Relaxed structures: P-4m2 HgCdTe2(100) [zincblende (110)] on Fm-3m Na2S(110)

1 cell of HgCdTe2(100) on 1 of Na2S(110), with [010] along [1-10]; the film is strained by −0.7% and −1.2% in the plane and +1.0% along its normal. The learned potential PET-MAD placed the film on the substrate, for up to three pairs of terminations. DFT then relaxed up to 6 Å on each side of the interface, with the rest of the substrate held and the rest of the film rigid, and the same atoms of each slab alone.

The interface (5 Cd, 5 Hg, 16 Na, 8 S and 10 Te atoms), relaxed in r2SCAN+rVV10:
44
Lattice="4.5791 0 0 0 6.4759 0 0 0 53.76" pbc="T T F"
Na 0.003 1.747 7.123
Na 0.004 4.723 7.13
S 2.294 3.237 7.152
S 0 0.001 9.304
Na 2.29 1.627 9.384
Na 2.289 4.849 9.382
Na 0 1.619 11.653
S 2.29 3.238 11.653
Na 0 4.857 11.653
S 0 0 13.942
Na 2.29 1.619 13.942
Na 2.29 4.857 13.942
Na 0 1.619 16.232
S 2.29 3.238 16.232
Na 0 4.857 16.232
S 0 0 18.521
Na 2.29 1.619 18.521
Na 2.29 4.857 18.521
Na 0 1.654 20.764
S 2.288 3.253 20.799
Na 4.577 4.841 20.823
Na 2.284 1.461 22.863
S 4.576 6.436 23.053
Na 2.289 4.791 23.341
Cd 4.577 1.041 25.419
Te 2.288 2.701 25.565
Te 0.003 5.909 27.766
Hg 2.294 4.295 27.921
Cd 4.579 0.971 30.141
Te 2.288 2.596 30.144
Hg 2.291 4.21 32.472
Te 0 5.866 32.469
Cd 4.579 0.971 34.797
Te 2.288 2.596 34.801
Hg 2.291 4.21 37.128
Te 0 5.866 37.126
Cd 4.579 0.971 39.453
Te 2.288 2.596 39.457
Hg 2.291 4.21 41.785
Te 0 5.866 41.782
Te 2.284 2.548 44.081
Cd 4.574 0.89 44.191
Hg 2.291 4.672 45.853
Te 0 6.003 46.665

The strained slab of P-4m2 HgCdTe2(100) [zincblende (110)] alone (5 Cd, 5 Hg and 10 Te atoms), relaxed in r2SCAN+rVV10:
20
Lattice="4.5791 0 0 0 6.4759 0 0 0 34.56" pbc="T T F"
Te 2.282 2.751 6.569
Cd 4.569 1.417 7.408
Hg 2.29 4.082 9.026
Te 4.577 5.79 9.202
Cd 4.579 0.984 11.467
Te 2.288 2.608 11.47
Hg 2.291 4.223 13.798
Te 0 5.878 13.795
Cd 4.579 0.984 16.123
Te 2.288 2.608 16.126
Hg 2.291 4.223 18.454
Te 0 5.878 18.451
Cd 4.579 0.984 20.779
Te 2.288 2.608 20.783
Hg 2.291 4.223 23.11
Te 0 5.878 23.108
Te 2.284 2.561 25.407
Cd 4.574 0.902 25.517
Hg 2.291 4.685 27.179
Te 0 6.016 27.991

The interface (5 Cd, 5 Hg, 16 Na, 8 S and 10 Te atoms), relaxed in r2SCAN+rVV10:
44
Lattice="4.5791 0 0 0 6.4759 0 0 0 53.76" pbc="T T F"
Na 0.003 1.747 7.101
S 2.294 3.237 7.129
Na 0.004 4.723 7.107
S 0 0.001 9.282
Na 2.29 1.627 9.361
Na 2.289 4.849 9.359
Na 0 1.619 11.63
S 2.29 3.238 11.63
Na 0 4.857 11.63
S 0 0 13.92
Na 2.29 1.619 13.92
Na 2.29 4.857 13.92
Na 0 1.619 16.209
S 2.29 3.238 16.209
Na 0 4.857 16.209
S 0 0 18.499
Na 2.29 1.619 18.499
Na 2.29 4.857 18.499
Na 4.576 1.644 20.742
S 2.29 3.249 20.78
Na 0.001 4.836 20.785
Na 2.292 1.468 22.856
S 0.003 6.442 23.007
Na 2.288 4.803 23.278
Hg 0.011 1.073 25.428
Te 2.302 2.749 25.526
Te 4.578 5.924 27.743
Cd 2.286 4.306 27.856
Hg 0.007 1.001 30.119
Te 2.296 2.657 30.116
Cd 2.295 4.238 32.444
Te 0.004 5.863 32.447
Hg 0.007 1.001 34.775
Te 2.296 2.657 34.773
Cd 2.295 4.238 37.1
Te 0.004 5.863 37.104
Hg 0.007 1.001 39.431
Te 2.296 2.657 39.429
Cd 2.295 4.238 41.757
Te 0.004 5.863 41.76
Te 2.295 2.57 44.023
Hg 0.009 0.862 44.204
Cd 2.286 4.671 45.818
Te 4.577 6.005 46.659

The strained slab of P-4m2 HgCdTe2(100) [zincblende (110)] alone (5 Cd, 5 Hg and 10 Te atoms), relaxed in r2SCAN+rVV10:
20
Lattice="4.5791 0 0 0 6.4759 0 0 0 34.56" pbc="T T F"
Te 2.295 2.768 6.584
Hg 0.006 1.47 7.415
Cd 2.292 4.156 9.024
Te 0.003 5.81 9.173
Hg 0.007 1.001 11.448
Te 2.296 2.657 11.446
Cd 2.295 4.238 13.773
Te 0.004 5.863 13.777
Hg 0.007 1.001 16.105
Te 2.296 2.657 16.102
Cd 2.295 4.238 18.43
Te 0.004 5.863 18.433
Hg 0.007 1.001 20.761
Te 2.296 2.657 20.758
Cd 2.295 4.238 23.086
Te 0.004 5.863 23.089
Te 2.295 2.57 25.352
Hg 0.009 0.862 25.533
Cd 2.286 4.671 27.148
Te 4.577 6.005 27.989
